Relaxed structures: Fm-3m NaI(110) on P-4m2 InGaSb2(112) [zincblende (110)]

2 cells of NaI(110) on 1 of InGaSb2(112), with [001] along [1-10]; the film is strained by −0.7% and −1.5% in the plane and +0.8% along its normal. The learned potential PET-MAD placed the film on the substrate, for up to three pairs of terminations. DFT then relaxed up to 6 Å on each side of the interface, with the rest of the substrate held and the rest of the film rigid, and the same atoms of each slab alone.

The interface (10 Ga, 16 I, 10 In, 16 Na and 20 Sb atoms), relaxed in r2SCAN+rVV10:
72
Lattice="6.2857 0 0 0 8.9621 0 0 0 51.84" pbc="T T F"
Sb 1.496 8.559 6.514
Sb 1.278 4.318 6.665
In 2.678 1.993 7.357
Ga 2.702 6.405 7.42
Ga 0.04 4.2 9.038
Sb 4.767 6.367 9.043
In 0.081 8.692 8.989
Sb 4.758 2.045 9.199
Ga 3.143 1.987 11.329
Sb 1.571 4.149 11.252
In 3.143 6.468 11.329
Sb 1.571 8.787 11.406
Sb 4.714 1.944 13.492
In 0 4.263 13.569
Sb 4.714 6.583 13.647
Ga 0 8.745 13.569
Sb 1.571 8.702 15.732
In 3.143 2.059 15.81
Ga 3.143 6.54 15.81
Sb 1.571 4.378 15.887
Ga 0 4.336 18.05
Sb 4.714 6.498 17.972
In 0 8.817 18.05
Sb 4.714 2.174 18.127
Sb 1.571 4.294 20.212
Ga 3.143 2.132 20.29
In 3.143 6.613 20.29
Sb 1.571 8.932 20.367
Sb 4.693 2.066 22.468
In 6.278 4.374 22.517
Ga 6.272 8.873 22.503
Sb 4.723 6.703 22.61
Sb 1.614 8.8 24.626
In 3.174 2.163 24.839
Sb 1.616 4.497 24.802
Ga 3.183 6.652 24.798
Ga 6.036 4.465 26.663
In 6.044 8.857 26.672
Sb 4.454 6.569 27.122
Sb 4.633 2.27 27.213
I 1.066 4.471 29.324
I 1.177 8.881 29.414
Na 4.146 4.435 29.561
Na 4.251 8.905 29.564
Na 1.056 2.211 31.599
Na 1.066 6.654 31.641
I 4.206 2.193 31.769
I 4.216 6.667 31.77
I 1.075 4.426 33.955
Na 4.219 4.428 34.002
I 1.07 8.916 33.955
Na 4.213 8.912 33.997
Na 1.073 2.189 36.259
I 4.216 2.189 36.259
Na 1.073 6.67 36.259
I 4.216 6.67 36.259
I 1.073 4.43 38.533
Na 4.216 4.43 38.533
I 1.073 8.911 38.533
Na 4.216 8.911 38.533
Na 1.073 2.189 40.807
I 4.216 2.189 40.807
Na 1.073 6.67 40.807
I 4.216 6.67 40.807
I 1.073 4.432 43.035
I 1.073 8.913 43.035
Na 4.218 4.43 43.175
Na 4.218 8.911 43.175
Na 1.071 2.193 45.118
Na 1.071 6.674 45.118
I 4.215 2.187 45.395
I 4.215 6.668 45.395

The strained slab of Fm-3m NaI(110) alone (16 I and 16 Na atoms), relaxed in r2SCAN+rVV10:
32
Lattice="6.2857 0 0 0 8.9621 0 0 0 30.24" pbc="T T F"
I 1.075 4.425 7.126
I 1.075 8.906 7.126
Na 4.215 4.434 7.428
Na 4.215 8.915 7.428
Na 1.075 2.186 9.338
Na 1.075 6.667 9.338
I 4.217 2.192 9.512
I 4.217 6.673 9.512
I 1.075 4.429 11.701
I 1.075 8.91 11.701
Na 4.218 4.43 11.761
Na 4.218 8.911 11.761
Na 1.077 2.188 13.978
I 4.22 2.188 13.978
Na 1.077 6.669 13.978
I 4.22 6.669 13.978
I 1.077 4.428 16.252
Na 4.22 4.428 16.252
I 1.077 8.909 16.252
Na 4.22 8.909 16.252
Na 1.077 2.188 18.526
I 4.22 2.188 18.526
Na 1.077 6.669 18.526
I 4.22 6.669 18.526
I 1.077 4.43 20.754
I 1.077 8.911 20.754
Na 4.222 4.429 20.894
Na 4.222 8.91 20.894
Na 1.074 2.191 22.837
Na 1.074 6.673 22.837
I 4.219 2.185 23.114
I 4.219 6.666 23.114
